Relaxed surfaces of MnVLiO4 (Cmcm)

Miller indices refer to the conventional cell with roughly a = 5.8 Å, b = 8.7 Å, c = 6.3 Å. A slab's termination, or an adsorbate's site, needn't be the most stable one. Unless it was free, the lattice is the bulk crystal's, which may come from another functional.

A (010) slab with O added as an adsorbate (Li4Mn4O17V4), relaxed in r2SCAN+U with the first 10 atoms held:
29
Lattice="5.781 0 0 0 6.3019 0 0 0 23.3395" pbc="T T F"
O 2.896 0.209 6.035
O 2.903 2.943 6.034
Li 3.071 4.727 6.425
V 2.885 1.576 6.947
O 1.457 1.579 8.07
O 4.299 1.575 8.085
O 4.294 4.727 8.293
Mn 5.767 0.061 8.419
Mn 5.765 3.093 8.42
O 1.411 4.729 8.369
V 2.87 4.716 9.338
Li 2.881 1.525 9.58
O 2.912 3.324 10.273
O 2.85 6.04 10.438
O 5.714 0.187 10.478
O 0.081 2.946 10.477
Li 5.724 4.715 11.235
V 0.048 1.563 11.459
O 1.591 1.429 12.353
O 4.41 1.69 12.405
Mn 2.823 3.178 12.399
Mn 2.831 6.212 12.471
O 4.191 4.828 12.635
O 1.26 4.575 12.74
V 5.599 4.653 13.848
O 3.046 0.286 14.28
Li 4.792 1.395 14.604
O 5.361 3.256 14.679
O 5.627 5.986 14.791

A (010) slab with O added as an adsorbate (Li4Mn4O17V4, net moment 2 μB), relaxed in r2SCAN+U with the first 10 atoms held:
29
Lattice="5.781 0 0 0 6.3019 0 0 0 23.3395" pbc="T T F"
O 2.896 0.209 6.035
O 2.903 2.943 6.034
Li 3.071 4.727 6.425
V 2.885 1.576 6.947
O 1.457 1.579 8.07
O 4.299 1.575 8.085
O 4.294 4.727 8.293
Mn 5.767 0.061 8.419
Mn 5.765 3.093 8.42
O 1.411 4.729 8.369
V 2.872 4.719 9.345
Li 2.872 1.522 9.604
O 2.89 3.322 10.298
O 2.883 6.033 10.408
O 5.775 0.205 10.458
O 0.011 2.942 10.552
Li 0.015 4.76 11.19
V 0.009 1.528 11.481
O 1.553 1.451 12.327
O 4.251 1.464 12.351
Mn 2.883 3.217 12.385
O 4.296 4.894 12.65
O 1.492 4.86 12.744
Mn 2.88 6.297 12.651
V 5.731 4.689 13.811
O 3.001 0.359 14.261
O 5.575 3.157 14.405
Li 4.745 1.265 14.658
O 5.666 5.848 14.933

A (010) slab with O2H added as an adsorbate (HLi4Mn4O18V4, net moment 1 μB), relaxed in r2SCAN+U with the first 10 atoms held:
31
Lattice="5.781 0 0 0 6.3019 0 0 0 23.3395" pbc="T T F"
O 2.896 0.209 6.035
O 2.903 2.943 6.034
Li 3.071 4.727 6.425
V 2.885 1.576 6.947
O 1.457 1.579 8.07
O 4.299 1.575 8.085
O 4.294 4.727 8.293
Mn 5.767 0.061 8.419
Mn 5.765 3.093 8.42
O 1.411 4.729 8.369
V 2.867 4.715 9.348
Li 2.89 1.526 9.593
O 2.88 3.329 10.288
O 5.765 0.166 10.451
O 0.018 2.961 10.476
O 2.865 6.03 10.471
Li 5.75 4.727 11.258
V 5.751 1.552 11.417
O 4.244 1.548 12.243
O 1.412 1.496 12.414
Mn 2.84 3.182 12.457
Mn 2.87 6.286 12.49
O 4.284 4.766 12.742
O 1.356 4.69 12.752
V 5.719 4.609 13.867
O 2.849 0.458 14.335
Li 0.864 1.351 14.574
O 3.035 1.854 14.564
O 5.657 3.113 14.618
H 3.995 1.967 14.755
O 0.01 5.91 14.858

A (010) slab with O2H added as an adsorbate (HLi4Mn4O18V4, net moment 1 μB), relaxed in r2SCAN+U with the first 10 atoms held:
31
Lattice="5.781 0 0 0 6.3019 0 0 0 23.3395" pbc="T T F"
O 2.896 0.209 6.035
O 2.903 2.943 6.034
Li 3.071 4.727 6.425
V 2.885 1.576 6.947
O 1.457 1.579 8.07
O 4.299 1.575 8.085
O 4.294 4.727 8.293
Mn 5.767 0.061 8.419
Mn 5.765 3.093 8.42
O 1.411 4.729 8.369
V 2.868 4.73 9.351
Li 2.885 1.567 9.602
O 2.867 6.066 10.349
O 2.875 3.368 10.42
O 5.759 0.169 10.465
O 0.059 2.976 10.463
Li 0.049 4.731 11.264
V 5.75 1.575 11.405
O 4.183 1.671 12.192
O 1.352 1.513 12.418
Mn 2.873 3.115 12.398
Mn 2.866 6.291 12.701
O 1.516 4.524 12.823
O 4.445 4.766 12.785
V 0.027 4.561 13.903
O 2.999 2.548 14.375
O 3.314 1.174 14.568
H 3.893 2.976 14.653
O 5.44 3.18 14.786
O 0.152 5.87 14.869
Li 5.281 1.285 14.954

A (010) slab with O2H added as an adsorbate (HLi4Mn4O18V4, net moment 1 μB), relaxed in r2SCAN+U with the first 10 atoms held:
31
Lattice="5.781 0 0 0 6.3019 0 0 0 23.3395" pbc="T T F"
O 2.896 0.209 6.035
O 2.903 2.943 6.034
Li 3.071 4.727 6.425
V 2.885 1.576 6.947
O 1.457 1.579 8.07
O 4.299 1.575 8.085
O 4.294 4.727 8.293
Mn 5.767 0.061 8.419
Mn 5.765 3.093 8.42
O 1.411 4.729 8.369
V 2.871 4.71 9.34
Li 2.874 1.499 9.578
O 2.883 3.299 10.258
O 5.756 0.183 10.472
O 5.771 2.961 10.493
O 2.892 6.014 10.453
Li 0.019 4.736 11.258
V 5.744 1.562 11.452
O 1.408 1.532 12.41
O 4.256 1.55 12.368
Mn 2.895 3.176 12.351
Mn 2.934 6.235 12.548
O 1.459 4.665 12.715
O 4.391 4.704 12.77
V 0.058 4.538 13.863
O 2.705 0.557 14.39
Li 0.816 1.313 14.547
O 0.025 3.059 14.636
H 4.101 1.719 14.905
O 0.178 5.823 14.858
O 3.746 0.859 15.227
